Relaxed structures: P-3m1 Nd2O2Se(0001) on F-43m InP(111)B

4 cells of Nd2O2Se(0001) on 4 of InP(111)B, with [1-210] along [10-1]; the film is strained by +4.3% and +4.3% in the plane and −3.9% along its normal. The learned potential PET-MAD placed the film on the substrate, for up to three pairs of terminations. DFT then relaxed up to 6 Å on each side of the interface, with the rest of the substrate held and the rest of the film rigid, and the same atoms of each slab alone.

The interface (28 In, 24 Nd, 24 O, 28 P and 12 Se atoms), relaxed in r2SCAN+rVV10:
116
Lattice="8.3241 0 0 -4.162 7.2089 0 0 0 56" pbc="T T F"
In 4.173 2.575 6.773
In -2.222 5.916 6.772
In 2.248 5.921 6.771
P 0.015 0.289 6.889
P -1.818 3.456 6.888
P 1.844 3.461 6.885
P 0.013 7.205 6.957
In 0.009 0.018 9.476
In -2.058 3.595 9.477
In 2.071 3.595 9.474
In 0.01 7.208 9.567
P 4.169 4.805 10.346
P 2.083 1.206 10.365
P 6.259 1.204 10.365
P 0.007 4.796 10.365
In 2.081 1.202 12.905
In 6.243 1.202 12.905
In 0 4.806 12.905
In 4.162 4.806 12.905
P 0 2.403 13.755
P 4.162 2.403 13.755
P -2.081 6.007 13.755
P 2.081 6.007 13.755
In 0 2.403 16.303
In 4.162 2.403 16.303
In -2.081 6.007 16.303
In 2.081 6.007 16.303
P 0 0 17.153
P 4.162 0 17.153
P -2.081 3.604 17.153
P 2.081 3.604 17.153
In 0 0 19.702
In 4.162 0 19.702
In -2.081 3.604 19.702
In 2.081 3.604 19.702
P 2.081 1.202 20.551
P 6.243 1.202 20.551
P 0 4.806 20.551
P 4.162 4.806 20.551
In 2.081 1.202 23.1
In 6.243 1.202 23.1
In 0 4.806 23.1
In 4.162 4.806 23.1
P 0.001 2.395 23.91
P -2.088 6.011 23.905
P 2.088 6.01 23.91
P 4.162 2.402 24.079
In -0.009 2.248 26.436
In -2.223 6.086 26.429
In 2.208 6.088 26.436
In 4.141 2.411 26.701
P -2.023 3.642 27.401
P 1.995 3.651 27.425
P -0.006 7.134 27.403
P 4.159 7.207 27.595
In -0.026 4.816 28.449
O 2.128 1.243 30.41
O 6.164 1.241 30.412
O 4.145 4.735 30.409
O -0.021 4.812 30.461
Nd 8.306 0.004 30.776
Nd 4.145 0.146 30.89
Nd 2.186 3.538 30.888
Nd 6.103 3.537 30.89
Se -0.016 2.395 32.82
Se -2.107 6.016 32.82
Se 2.074 6.016 32.82
Se 4.145 2.406 32.883
Nd 2.051 1.196 34.793
Nd 6.242 1.196 34.793
Nd -0.015 4.808 34.778
Nd 4.147 4.825 34.793
O 4.146 0.003 35.362
O 8.308 0.003 35.362
O 2.064 3.607 35.362
O 6.227 3.607 35.362
O 2.065 1.204 37.094
O 6.227 1.204 37.094
O -0.016 4.809 37.094
O 4.146 4.809 37.094
Nd 4.146 0.003 37.657
Nd 8.309 0.003 37.657
Nd 2.065 3.607 37.657
Nd 6.228 3.607 37.657
Se -0.015 2.405 39.604
Se 4.147 2.405 39.604
Se -2.096 6.01 39.604
Se 2.066 6.01 39.604
Nd 2.065 1.204 41.551
Nd 6.227 1.204 41.551
Nd -0.016 4.809 41.551
Nd 4.146 4.809 41.551
O 4.146 0.003 42.115
O 8.308 0.003 42.115
O 2.064 3.607 42.115
O 6.227 3.607 42.115
O 2.065 1.204 43.847
O 6.227 1.204 43.847
O -0.016 4.809 43.847
O 4.146 4.809 43.847
Nd 4.146 0.003 44.41
Nd 8.309 0.003 44.41
Nd 2.065 3.607 44.41
Nd 6.228 3.607 44.41
Se -0.019 2.406 46.457
Se 4.143 2.406 46.457
Se -2.1 6.01 46.457
Se 2.062 6.01 46.457
Nd 2.064 1.201 48.501
Nd 6.226 1.201 48.501
Nd -0.017 4.805 48.501
Nd 4.145 4.805 48.501
O 4.147 -0.001 49.019
O 8.309 -0.001 49.019
O 2.066 3.604 49.019
O 6.228 3.604 49.019

The strained slab of P-3m1 Nd2O2Se(0001) alone (24 Nd, 24 O and 12 Se atoms), relaxed in r2SCAN+rVV10:
60
Lattice="8.3241 0 0 -4.162 7.2089 0 0 0 32" pbc="T T F"
O 2.072 1.196 6.748
O 6.236 1.194 6.749
O -0.008 4.801 6.748
O 4.155 4.797 6.749
Nd 2.073 3.599 7.266
Nd 6.233 3.6 7.266
Nd -0.008 7.202 7.266
Nd 4.153 7.206 7.266
Se -0.007 2.396 9.241
Se 4.155 2.396 9.241
Se -2.088 6.001 9.241
Se 2.074 6 9.241
Nd 2.075 1.194 11.207
Nd 6.237 1.194 11.207
Nd -0.006 4.798 11.207
Nd 4.157 4.798 11.207
O 2.075 3.598 11.781
O 6.237 3.598 11.781
O -0.006 7.202 11.781
O 4.155 7.202 11.781
O 2.075 1.195 13.513
O 6.237 1.195 13.513
O -0.006 4.799 13.513
O 4.156 4.799 13.513
Nd 2.075 3.598 14.076
Nd 6.237 3.598 14.076
Nd -0.006 7.202 14.076
Nd 4.157 7.202 14.076
Se -0.005 2.396 16.023
Se 4.157 2.396 16.023
Se -2.087 6 16.023
Se 2.076 6 16.023
Nd 2.075 1.195 17.971
Nd 6.237 1.195 17.971
Nd -0.006 4.799 17.971
Nd 4.156 4.799 17.971
O 2.075 3.598 18.534
O 6.237 3.598 18.534
O -0.006 7.202 18.534
O 4.155 7.202 18.534
O 2.075 1.195 20.266
O 6.237 1.195 20.266
O -0.006 4.799 20.266
O 4.156 4.799 20.266
Nd 2.075 3.598 20.829
Nd 6.237 3.598 20.829
Nd -0.006 7.202 20.829
Nd 4.157 7.202 20.829
Se -0.009 2.396 22.876
Se 4.153 2.396 22.876
Se -2.09 6 22.876
Se 2.072 6 22.876
Nd 2.074 1.191 24.92
Nd 6.236 1.191 24.92
Nd -0.007 4.796 24.92
Nd 4.155 4.796 24.92
O 2.076 3.594 25.438
O 6.238 3.594 25.438
O -0.005 7.199 25.438
O 4.157 7.199 25.438

The interface (28 In, 24 Nd, 24 O, 28 P and 12 Se atoms), relaxed in r2SCAN+rVV10:
116
Lattice="8.3241 0 0 -4.162 7.2089 0 0 0 57.6" pbc="T T F"
P -2.079 6.01 7.132
In -2.077 3.839 8.7
In -3.952 7.098 8.706
In -0.203 7.091 8.707
P 6.247 1.202 9.289
In 2.088 3.614 9.591
P 2.087 1.191 9.881
P -0.014 4.817 9.88
P 4.189 4.822 9.882
In 6.242 1.203 12.07
In 2.081 1.203 12.406
In 0.002 4.806 12.406
In 4.161 4.806 12.407
P 0 2.403 13.166
P 4.162 2.403 13.166
P -2.081 6.007 13.166
P 2.081 6.007 13.166
In 0 2.403 15.715
In 4.162 2.403 15.715
In -2.081 6.007 15.715
In 2.081 6.007 15.715
P 0 0 16.565
P 4.162 0 16.565
P -2.081 3.604 16.565
P 2.081 3.604 16.565
In 0 0 19.113
In 4.162 0 19.113
In -2.081 3.604 19.113
In 2.081 3.604 19.113
P 2.081 1.202 19.963
P 6.243 1.202 19.963
P 0 4.806 19.963
P 4.162 4.806 19.963
In 2.081 1.202 22.512
In 6.243 1.202 22.512
In 0 4.806 22.512
In 4.162 4.806 22.512
P 0 2.403 23.361
P 4.162 2.403 23.361
P -2.081 6.007 23.361
P 2.081 6.007 23.361
In -0.005 2.458 25.899
In -2.043 5.984 25.897
In 2.029 5.979 25.9
In 4.142 2.412 25.97
P 8.318 0.001 26.629
P -2.079 3.611 26.823
P 2.054 3.616 26.846
P -0.006 7.2 26.823
In -4.067 7.156 29.117
In -1.644 3.808 29.372
In 1.555 3.91 29.391
In 0.027 6.718 29.373
P 6.28 1.166 29.942
P 2.18 1.271 29.922
P 4.161 4.688 29.922
O 2.081 1.206 31.628
O 6.216 1.211 31.641
O 4.153 4.795 31.628
Nd 4.144 2.408 32.09
Nd -0.017 2.556 32.11
Nd -1.966 5.934 32.111
Nd 1.932 5.936 32.11
O -0.011 4.804 32.188
Se 4.153 7.207 33.992
Se 4.148 0.09 34.069
Se 2.146 3.56 34.064
Se 6.153 3.56 34.07
Nd 2.064 1.199 36.011
Nd 6.234 1.199 36.011
Nd -0.014 4.806 36.006
Nd 4.15 4.81 36.011
O -0.013 2.403 36.578
O 4.149 2.403 36.578
O -2.094 6.007 36.578
O 2.068 6.007 36.578
O 2.068 1.201 38.31
O 6.231 1.201 38.31
O -0.012 4.806 38.31
O 4.15 4.806 38.31
Nd -0.012 2.402 38.873
Nd 4.15 2.402 38.873
Nd -2.093 6.007 38.873
Nd 2.069 6.007 38.873
Se 2.068 3.603 40.82
Se 6.23 3.603 40.82
Se -0.013 7.208 40.82
Se 4.149 7.208 40.82
Nd 2.068 1.201 42.767
Nd 6.231 1.201 42.767
Nd -0.012 4.806 42.767
Nd 4.149 4.806 42.767
O -0.013 2.403 43.331
O 4.149 2.403 43.331
O -2.094 6.007 43.331
O 2.068 6.007 43.331
O 2.068 1.201 45.063
O 6.231 1.201 45.063
O -0.012 4.806 45.063
O 4.15 4.806 45.063
Nd -0.012 2.402 45.626
Nd 4.15 2.402 45.626
Nd -2.093 6.007 45.626
Nd 2.069 6.007 45.626
Se 4.148 0.002 47.673
Se 8.31 0.002 47.673
Se 2.067 3.606 47.673
Se 6.229 3.606 47.673
Nd 2.065 1.2 49.717
Nd 6.227 1.2 49.717
Nd -0.016 4.804 49.717
Nd 4.146 4.804 49.717
O -0.015 2.4 50.235
O 4.147 2.4 50.235
O -2.096 6.005 50.235
O 2.066 6.005 50.235
